Relaxed structures: P42/mnm MgF2(100) on Fm-3m CsF(100)

4 cells of MgF2(100) on 3 of CsF(100), with [001] along [001]; the film is strained by −1.7% and −2.7% in the plane and +2.6% along its normal. The learned potential PET-MAD placed the film on the substrate, for up to three pairs of terminations. DFT then relaxed up to 6 Å on each side of the interface, with the rest of the substrate held and the rest of the film rigid, and the same atoms of each slab alone.

The interface (21 Cs, 85 F and 32 Mg atoms), relaxed in r2SCAN+rVV10:
138
Lattice="4.2077 4.2077 0 -8.4155 4.2077 0 0 0 53.76" pbc="T T F"
Cs -0.002 0.002 7.221
Cs -4.21 4.209 7.221
Cs -0.002 4.209 7.221
F -2.109 2.104 7.332
F 2.099 2.104 7.332
F -2.109 6.312 7.332
F -0.001 0.008 10.165
Cs -2.097 2.112 10.235
Cs 2.111 2.112 10.235
F -4.209 4.216 10.165
F -0.001 4.216 10.165
Cs -2.097 6.32 10.235
Cs 0 0 13.224
F -2.104 2.104 13.224
F 2.104 2.104 13.224
Cs -4.208 4.208 13.224
Cs 0 4.208 13.224
F -2.104 6.312 13.224
F 0 0 16.2
Cs -2.104 2.104 16.2
Cs 2.104 2.104 16.2
F -4.208 4.208 16.2
F 0 4.208 16.2
Cs -2.104 6.312 16.2
Cs 0 0 19.175
F -2.104 2.104 19.175
F 2.104 2.104 19.175
Cs -4.208 4.208 19.175
Cs 0 4.208 19.175
F -2.104 6.312 19.175
Cs 2.056 2.145 22.132
F -4.309 4.295 22.128
Cs -2.119 6.314 22.128
Cs -2.154 2.142 22.187
F 0.012 4.183 22.264
F -0.038 0.031 22.37
F -2.266 6.441 24.906
F -2.185 2.156 24.986
Cs -4.3 4.269 25.139
Cs -0.21 4.39 25.422
Cs -0.071 0.046 25.537
F -6.292 6.251 26.846
F -5.293 3.153 27.754
F -3.196 5.253 27.755
F -0.419 2.405 27.901
F 1.761 4.586 27.901
Mg 1.415 2.751 28.48
Mg -1.799 5.966 28.843
Mg -0.89 0.849 28.888
Mg -3.903 3.861 28.86
F 0.987 1.025 29.528
F 3.14 3.18 29.529
F -2.147 4.207 29.711
F -0.041 6.313 29.711
F 0.485 3.68 30.298
F -4.835 4.793 30.264
F -2.715 6.88 30.276
F -1.645 1.603 30.436
Mg -6.574 4.428 31.13
Mg -4.47 6.532 31.13
Mg -1.242 3.342 31.203
Mg 0.824 5.408 31.203
F -6.182 6.14 32.018
F -4.085 8.25 32.011
F -3.007 2.965 32.066
F -0.902 5.068 32.069
F -5.652 3.504 32.641
F -3.546 5.611 32.641
F -0.377 2.447 32.7
F 1.719 4.543 32.7
Mg -0.765 0.723 33.545
Mg 1.339 2.827 33.545
Mg -3.921 3.879 33.545
Mg -1.817 5.983 33.545
F 0.945 1.114 34.429
F -4.314 2.166 34.429
F 3.049 3.218 34.429
F -2.21 4.27 34.429
F -1.686 1.642 35.009
F 0.418 3.746 35.009
F -4.842 4.798 35.009
F -2.738 6.902 35.009
Mg -1.291 3.353 35.896
Mg -6.551 4.405 35.896
Mg 0.812 5.457 35.896
Mg -4.447 6.509 35.896
F -2.999 2.96 36.786
F -0.896 5.064 36.786
F -6.155 6.115 36.786
F -4.051 8.219 36.786
F -0.37 2.434 37.36
F -5.629 3.486 37.36
F 1.734 4.538 37.36
F -3.526 5.59 37.36
Mg -0.765 0.723 38.25
Mg 1.339 2.827 38.25
Mg -3.921 3.879 38.25
Mg -1.817 5.983 38.25
F 0.945 1.114 39.135
F -4.314 2.166 39.135
F 3.049 3.218 39.135
F -2.21 4.27 39.135
F -1.686 1.642 39.715
F 0.418 3.746 39.715
F -4.842 4.798 39.715
F -2.738 6.902 39.715
Mg -1.291 3.353 40.602
Mg -6.551 4.405 40.602
Mg 0.812 5.457 40.602
Mg -4.447 6.509 40.602
F -3.015 2.973 41.478
F -0.911 5.077 41.478
F -6.171 6.129 41.478
F -4.067 8.233 41.478
F -0.39 2.453 42.105
F -5.649 3.505 42.105
F 1.714 4.557 42.105
F -3.546 5.609 42.105
Mg -0.762 0.721 42.969
Mg 1.342 2.825 42.969
Mg -3.918 3.877 42.969
Mg -1.814 5.981 42.969
F 0.985 1.078 43.818
F 3.088 3.182 43.818
F -2.171 4.234 43.818
F -0.067 6.338 43.818
F -1.605 1.565 44.535
F 0.499 3.669 44.535
F -4.761 4.721 44.535
F -2.657 6.825 44.535
Mg -1.324 3.388 45.352
Mg -6.583 4.44 45.352
Mg 0.78 5.492 45.352
Mg -4.479 6.544 45.352
F -2.837 2.798 46.322
F -0.733 4.902 46.322
F -5.993 5.954 46.322
F -3.889 8.058 46.322

The strained slab of P42/mnm MgF2(100) alone (64 F and 32 Mg atoms), relaxed in r2SCAN+rVV10:
96
Lattice="4.2077 4.2077 0 -8.4155 4.2077 0 0 0 32" pbc="T T F"
F -0.257 2.311 6.769
F -5.518 3.364 6.77
F 1.846 4.416 6.77
F -3.414 5.468 6.77
Mg -0.838 0.789 7.721
Mg 1.266 2.893 7.721
Mg -3.995 3.945 7.721
Mg -1.891 6.049 7.721
F 0.984 1.07 8.539
F 3.088 3.174 8.538
F -2.172 4.226 8.538
F -0.068 6.329 8.538
F -1.682 1.631 9.259
F 0.422 3.735 9.259
F -4.838 4.787 9.259
F -2.734 6.891 9.259
Mg -1.327 3.38 10.098
Mg -6.586 4.431 10.098
Mg 0.777 5.483 10.098
Mg -4.482 6.535 10.098
F -3.057 3.006 10.967
F -0.954 5.11 10.968
F -6.213 6.162 10.968
F -4.109 8.266 10.968
F -0.427 2.479 11.6
F -5.687 3.531 11.6
F 1.677 4.583 11.6
F -3.583 5.635 11.6
Mg -0.805 0.754 12.473
Mg 1.298 2.858 12.473
Mg -3.961 3.909 12.473
Mg -1.857 6.013 12.473
F 0.905 1.144 13.358
F -4.355 2.196 13.358
F 3.009 3.248 13.358
F -2.251 4.3 13.358
F -1.727 1.673 13.938
F 0.377 3.777 13.938
F -4.883 4.828 13.938
F -2.779 6.932 13.938
Mg -1.332 3.383 14.824
Mg -6.592 4.435 14.824
Mg 0.772 5.487 14.824
Mg -4.488 6.539 14.824
F -3.04 2.99 15.715
F -0.936 5.094 15.715
F -6.196 6.146 15.715
F -4.092 8.25 15.715
F -0.41 2.464 16.289
F -5.67 3.516 16.289
F 1.693 4.568 16.289
F -3.566 5.62 16.289
Mg -0.805 0.754 17.179
Mg 1.298 2.858 17.179
Mg -3.961 3.909 17.179
Mg -1.857 6.013 17.179
F 0.905 1.144 18.063
F -4.355 2.196 18.063
F 3.009 3.248 18.063
F -2.251 4.3 18.063
F -1.727 1.673 18.643
F 0.377 3.777 18.643
F -4.883 4.828 18.643
F -2.779 6.932 18.643
Mg -1.332 3.383 19.53
Mg -6.592 4.435 19.53
Mg 0.772 5.487 19.53
Mg -4.488 6.539 19.53
F -3.056 3.003 20.406
F -0.952 5.107 20.406
F -6.212 6.159 20.406
F -4.108 8.263 20.406
F -0.43 2.483 21.034
F -5.69 3.535 21.034
F 1.673 4.587 21.034
F -3.586 5.639 21.034
Mg -0.803 0.751 21.897
Mg 1.301 2.855 21.897
Mg -3.958 3.907 21.897
Mg -1.854 6.011 21.897
F 0.944 1.108 22.746
F -4.316 2.16 22.746
F 3.048 3.212 22.746
F -2.212 4.264 22.746
F -1.645 1.595 23.463
F 0.458 3.699 23.463
F -4.801 4.751 23.463
F -2.697 6.855 23.463
Mg -1.364 3.418 24.28
Mg -6.624 4.47 24.28
Mg 0.739 5.522 24.28
Mg -4.52 6.574 24.28
F -2.878 2.828 25.25
F -0.774 4.932 25.25
F -6.033 5.984 25.25
F -3.93 8.088 25.25
